Relaxed structures: Ba(110) on Ta-ended Ta2N(0001) (ε-Fe2N structure)

The metal film is strained to fit the substrate, and the learned potential PET-MAD placed it. DFT then relaxed the substrate's upper half and the film's two nearest planes, with the rest of the film rigid.

The substrate's slab alone (36 N and 72 Ta atoms), relaxed in r2SCAN+rVV10:
108
Lattice="5.2789 0 0 0 27.4301 0 0 0 32.8905" pbc="T T F"
N 2.64 1.524 5.5
N 0.001 3.048 5.5
N 0 6.095 5.5
N 2.64 7.62 5.5
N 2.64 10.667 5.5
N 0.001 12.191 5.5
N 0 15.239 5.5
N 2.64 16.763 5.5
N 2.64 19.81 5.5
N 0.001 21.335 5.5
N 0 24.382 5.5
N 2.64 25.906 5.5
Ta 3.474 0 6.427
Ta 0.903 1.564 6.427
Ta 3.543 3.007 6.427
Ta 0.834 4.572 6.427
Ta 3.543 6.136 6.427
Ta 0.903 7.578 6.427
Ta 3.474 9.143 6.427
Ta 0.903 10.707 6.427
Ta 3.543 12.15 6.427
Ta 0.834 13.715 6.427
Ta 3.543 15.279 6.427
Ta 0.903 16.722 6.427
Ta 3.474 18.287 6.427
Ta 0.903 19.851 6.427
Ta 3.543 21.293 6.427
Ta 0.834 22.858 6.427
Ta 3.543 24.422 6.427
Ta 0.903 25.865 6.427
N 0 0 7.675
N 2.64 4.571 7.675
N 0 9.143 7.675
N 2.64 13.715 7.675
N 0 18.287 7.675
N 2.64 22.858 7.675
Ta 1.759 0 8.859
Ta 4.399 1.523 8.859
Ta 1.76 3.049 8.859
Ta 4.398 4.572 8.859
Ta 1.76 6.095 8.859
Ta 4.399 7.62 8.859
Ta 1.759 9.143 8.859
Ta 4.4 10.667 8.859
Ta 1.76 12.192 8.859
Ta 4.398 13.715 8.859
Ta 1.76 15.238 8.859
Ta 4.399 16.764 8.859
Ta 1.759 18.287 8.859
Ta 4.399 19.81 8.859
Ta 1.76 21.335 8.859
Ta 4.398 22.858 8.859
Ta 1.76 24.382 8.859
Ta 4.399 25.907 8.859
N 2.64 1.524 10.122
N 0 3.047 10.122
N 0 6.096 10.122
N 2.639 7.619 10.122
N 2.64 10.668 10.122
N 0 12.191 10.122
N 0 15.239 10.122
N 2.639 16.762 10.122
N 2.64 19.811 10.122
N 0 21.334 10.122
N 0 24.383 10.122
N 2.639 25.906 10.122
Ta 3.531 0 11.357
Ta 0.874 1.513 11.361
Ta 3.514 3.059 11.361
Ta 0.892 4.571 11.357
Ta 3.514 6.084 11.361
Ta 0.874 7.63 11.361
Ta 3.531 9.143 11.357
Ta 0.874 10.656 11.361
Ta 3.514 12.202 11.361
Ta 0.892 13.715 11.357
Ta 3.514 15.228 11.361
Ta 0.874 16.774 11.361
Ta 3.531 18.286 11.357
Ta 0.874 19.799 11.361
Ta 3.514 21.345 11.361
Ta 0.892 22.858 11.357
Ta 3.514 24.371 11.361
Ta 0.874 25.917 11.361
N 5.274 0 12.604
N 2.635 4.572 12.604
N 5.274 9.143 12.604
N 2.635 13.715 12.604
N 5.274 18.287 12.604
N 2.635 22.858 12.604
Ta 1.832 0 13.73
Ta 4.347 1.597 13.721
Ta 1.708 2.974 13.721
Ta 4.471 4.572 13.73
Ta 1.708 6.169 13.721
Ta 4.347 7.546 13.721
Ta 1.832 9.143 13.73
Ta 4.347 10.74 13.721
Ta 1.708 12.118 13.721
Ta 4.471 13.715 13.73
Ta 1.708 15.312 13.721
Ta 4.347 16.689 13.721
Ta 1.832 18.287 13.73
Ta 4.347 19.884 13.721
Ta 1.708 21.261 13.721
Ta 4.472 22.858 13.73
Ta 1.708 24.456 13.721
Ta 4.347 25.833 13.721

The strained film alone (32 Ba atoms), relaxed in r2SCAN+rVV10:
32
Lattice="5.2789 0 0 0 27.4301 0 0 0 32.8905" pbc="T T F"
Ba 2.875 1.654 15.899
Ba 0.236 5.083 15.899
Ba 2.875 8.511 15.899
Ba 0.236 11.94 15.899
Ba 2.875 15.369 15.899
Ba 0.236 18.798 15.899
Ba 2.875 22.226 15.899
Ba 0.236 25.655 15.899
Ba 0.226 1.651 19.287
Ba 2.865 5.08 19.287
Ba 0.226 8.509 19.287
Ba 2.865 11.937 19.287
Ba 0.226 15.366 19.287
Ba 2.865 18.795 19.287
Ba 0.226 22.224 19.287
Ba 2.865 25.653 19.287
Ba 2.87 1.648 22.797
Ba 0.23 5.077 22.797
Ba 2.87 8.505 22.797
Ba 0.23 11.934 22.797
Ba 2.87 15.363 22.797
Ba 0.23 18.792 22.797
Ba 2.87 22.22 22.797
Ba 0.23 25.649 22.797
Ba 0.23 1.648 26.339
Ba 2.87 5.077 26.339
Ba 0.23 8.505 26.339
Ba 2.87 11.934 26.339
Ba 0.23 15.363 26.339
Ba 2.87 18.792 26.339
Ba 0.23 22.22 26.339
Ba 2.87 25.649 26.339
